Relaxed surfaces of YPt4Ag (F-43m)

Miller indices refer to the conventional cell with roughly a = 7.5 Å. A slab's termination, or an adsorbate's site, needn't be the most stable one. Unless it was free, the lattice is the bulk crystal's, which may come from another functional.

A (111) slab (4 Ag, 16 Pt and 4 Y atoms), relaxed in r2SCAN+rVV10 with the first 12 atoms held:
24
Lattice="5.298 0 0 -2.649 4.5882 0 0 0 30.9835" pbc="T T F"
Ag 0 0 11.976
Pt 2.649 1.529 12.509
Y 0 3.059 13.057
Pt 1.319 0.761 14.682
Pt 3.979 0.761 14.682
Pt 2.649 3.066 14.682
Ag 0 3.059 16.302
Pt 0 0 16.835
Y 2.649 1.529 17.383
Pt 0 1.536 19.008
Pt -1.319 3.82 19.008
Pt 1.319 3.82 19.008
Ag 2.649 1.529 7.831
Pt 0 3.059 8.114
Y 0 0 8.825
Pt -1.323 2.295 10.358
Pt 1.323 2.295 10.358
Pt 0 4.586 10.358
Ag 2.649 1.529 20.613
Pt 0 3.059 21.139
Y 0 0 21.76
Pt 2.649 0.017 23.25
Pt 1.339 2.286 23.25
Pt 3.959 2.286 23.25

A (111) slab (8 Ag, 32 Pt and 8 Y atoms), relaxed in r2SCAN+rVV10 with the first 26 atoms held:
48
Lattice="5.298 0 0 0 9.1764 0 0 0 32.6033" pbc="T T F"
Ag 0 0 11.976
Ag 2.649 4.588 11.976
Pt 2.649 1.529 12.509
Pt 0 6.118 12.509
Y 0 3.059 13.057
Y 2.649 7.647 13.057
Pt 1.319 0.761 14.682
Pt 3.979 0.761 14.682
Pt 2.649 3.066 14.682
Pt 1.33 5.35 14.682
Pt 3.968 5.35 14.682
Pt 0 7.654 14.682
Ag 0 3.059 16.302
Ag 2.649 7.647 16.302
Pt 0 0 16.835
Pt 2.649 4.588 16.835
Y 2.649 1.529 17.383
Y 0 6.118 17.383
Pt 0 1.536 19.008
Pt 1.319 3.82 19.008
Pt 3.979 3.82 19.008
Pt 2.649 6.124 19.008
Pt 1.33 8.408 19.008
Pt 3.968 8.408 19.008
Ag 2.649 1.529 20.627
Ag 0 6.118 20.627
Ag 2.649 1.572 7.79
Pt 0 2.806 8.113
Pt 2.649 7.916 8.128
Y 2.649 4.578 8.901
Y 0 9.152 8.857
Pt 0 4.58 10.301
Pt 1.332 6.862 10.32
Pt 3.966 6.862 10.32
Pt 1.327 2.302 10.379
Pt 3.971 2.302 10.379
Pt 2.649 9.156 10.432
Pt 0 3.048 21.152
Pt 2.649 7.664 21.171
Y 0 9.172 21.603
Y 2.649 4.589 21.75
Pt 0 4.604 23.244
Pt 2.649 0.002 23.347
Pt 1.339 2.259 23.271
Pt 3.959 2.259 23.271
Pt 1.306 6.879 23.288
Pt 3.992 6.879 23.288
Ag 0 9.176 24.513

A (100) slab (8 Ag, 32 Pt and 8 Y atoms), relaxed in r2SCAN+rVV10:
48
Lattice="7.4925 0 0 0 7.4925 0 0 0 30.2851" pbc="T T F"
Ag 5.619 1.873 7.937
Pt 2.922 1.134 8.617
Pt 0.824 2.612 8.617
Pt 6.359 4.57 8.617
Pt 4.88 6.668 8.617
Y 3.713 3.78 9.624
Y 0.034 7.459 9.624
Pt 0.913 4.659 10.353
Pt 2.833 6.58 10.353
Pt 4.676 0.93 10.558
Pt 6.563 2.817 10.558
Ag 1.873 1.873 11.427
Ag 5.619 5.619 11.427
Pt 2.801 4.692 12.257
Pt 0.945 6.547 12.257
Pt 6.568 0.924 12.396
Pt 4.671 2.822 12.396
Y 3.759 0.013 13.311
Y 7.48 3.733 13.311
Pt 0.998 0.87 14.194
Pt 2.748 2.876 14.194
Pt 4.617 4.744 14.194
Pt 6.622 6.494 14.194
Ag 1.873 5.619 15.127
Ag 5.619 1.873 15.158
Pt 2.876 0.998 16.091
Pt 0.87 2.748 16.091
Pt 6.494 4.617 16.091
Pt 4.744 6.622 16.091
Y 3.733 3.759 16.974
Y 0.013 7.48 16.974
Pt 0.924 4.671 17.889
Pt 2.822 6.568 17.889
Pt 4.692 0.945 18.028
Pt 6.547 2.801 18.028
Ag 1.873 1.873 18.858
Ag 5.619 5.619 18.858
Pt 2.817 4.676 19.727
Pt 0.93 6.563 19.727
Pt 6.58 0.913 19.932
Pt 4.659 2.833 19.932
Y 3.78 0.034 20.661
Y 7.459 3.713 20.661
Pt 1.134 0.824 21.668
Pt 2.612 2.922 21.668
Pt 4.57 4.88 21.668
Pt 6.668 6.359 21.668
Ag 1.873 5.619 22.348

A (110) slab (5 Ag, 20 Pt and 5 Y atoms), relaxed in r2SCAN+rVV10 with the first 12 atoms held:
30
Lattice="5.298 0 0 0 7.4925 0 0 0 27.2264" pbc="T T F"
Y 0 0 11.629
Ag 2.649 1.873 11.629
Pt 1.319 4.679 11.629
Pt 3.979 4.679 11.629
Pt 0 2.814 12.948
Pt 2.649 6.56 12.96
Pt 1.33 0.932 14.278
Pt 3.968 0.932 14.278
Y 2.649 3.746 14.278
Ag 0 5.619 14.278
Pt 0 2.814 15.609
Pt 2.649 6.56 15.597
Pt 2.649 6.361 7.783
Pt 0 3.179 7.855
Ag 0 5.93 8.191
Pt 1.321 0.954 8.946
Pt 3.977 0.954 8.946
Y 2.649 3.82 9.036
Pt 0 2.756 10.376
Pt 2.649 6.632 10.352
Y 0 0.022 16.846
Ag 2.649 1.816 16.83
Pt 1.321 4.671 16.889
Pt 3.977 4.671 16.889
Pt 0 2.936 18.4
Pt 2.649 6.462 18.364
Y 2.649 3.689 19.303
Ag 0 5.777 19.314
Pt 1.316 0.932 19.376
Pt 3.982 0.932 19.376

A (311) slab (5 Ag, 20 Pt and 5 Y atoms), relaxed in r2SCAN+rVV10 with the first 11 atoms held:
30
Lattice="5.298 0 0 -2.649 8.7858 0 0 0 25.7495" pbc="T T F"
Pt 1.33 2.794 11.044
Pt 3.968 2.794 11.044
Pt 0 7.185 11.034
Ag 2.649 5.591 11.322
Pt 2.649 0.806 12.168
Y 0 4.792 13.017
Pt 2.649 3.191 13.293
Pt -1.33 7.586 13.303
Pt 1.33 7.586 13.303
Ag 0 1.597 13.581
Pt 2.649 5.598 14.427
Pt 0.001 0.011 7.884
Ag 2.651 0.731 8.704
Y 2.65 4.012 8.713
Pt 0 2.34 8.779
Pt -1.331 6.781 8.798
Pt 1.337 6.78 8.801
Pt 0.001 4.786 9.863
Y 0 0.013 10.755
Y 2.648 0.779 15.231
Pt 2.649 8.069 15.504
Pt 1.309 3.537 15.552
Pt 3.988 3.536 15.552
Ag -0.001 6.396 15.878
Pt -0.001 1.631 16.862
Y 2.648 5.629 17.334
Pt -1.276 8.284 17.725
Pt 1.274 8.285 17.725
Pt -0.001 4.225 17.77
Ag 2.648 2.275 17.883

A (211) slab (7 Ag, 28 Pt and 7 Y atoms), relaxed in r2SCAN+rVV10 with the first 18 atoms held:
42
Lattice="5.298 0 0 0 12.9775 0 0 0 25.2513" pbc="T T F"
Pt 2.649 0.548 10.716
Ag 2.649 5.407 10.716
Pt 0 7.027 10.709
Y 2.649 8.652 10.716
Pt 1.319 11.353 11.484
Pt 3.979 11.353 11.484
Ag 0 1.081 12.245
Pt 2.649 2.701 12.238
Y 0 4.326 12.245
Pt 0 9.2 12.245
Pt 1.33 7.027 13.013
Pt 3.968 7.027 13.013
Y 2.649 0 13.774
Pt 2.649 4.874 13.774
Ag 2.649 9.733 13.774
Pt 0 11.353 13.768
Pt 1.319 2.701 14.543
Pt 3.979 2.701 14.543
Pt 0 2.396 7.694
Ag 2.649 1.147 7.836
Y 2.649 4.335 7.906
Pt 2.649 9.183 7.918
Pt 1.333 7.025 8.431
Pt 3.965 7.025 8.431
Ag 0 9.726 8.847
Pt 0 4.855 9.093
Pt 2.649 11.367 9.147
Y 0 12.962 9.283
Pt 1.322 2.744 9.996
Pt 3.976 2.744 9.996
Pt 2.649 7.03 15.247
Pt 0 0.546 15.427
Ag 0 5.368 15.359
Y 0 8.653 15.357
Pt 1.352 11.298 16.015
Pt 3.946 11.298 16.015
Ag 2.649 1.032 16.631
Y 2.649 4.374 16.677
Pt 0 2.868 16.847
Pt 2.649 9.139 16.767
Pt 1.287 6.902 17.471
Pt 4.011 6.902 17.471
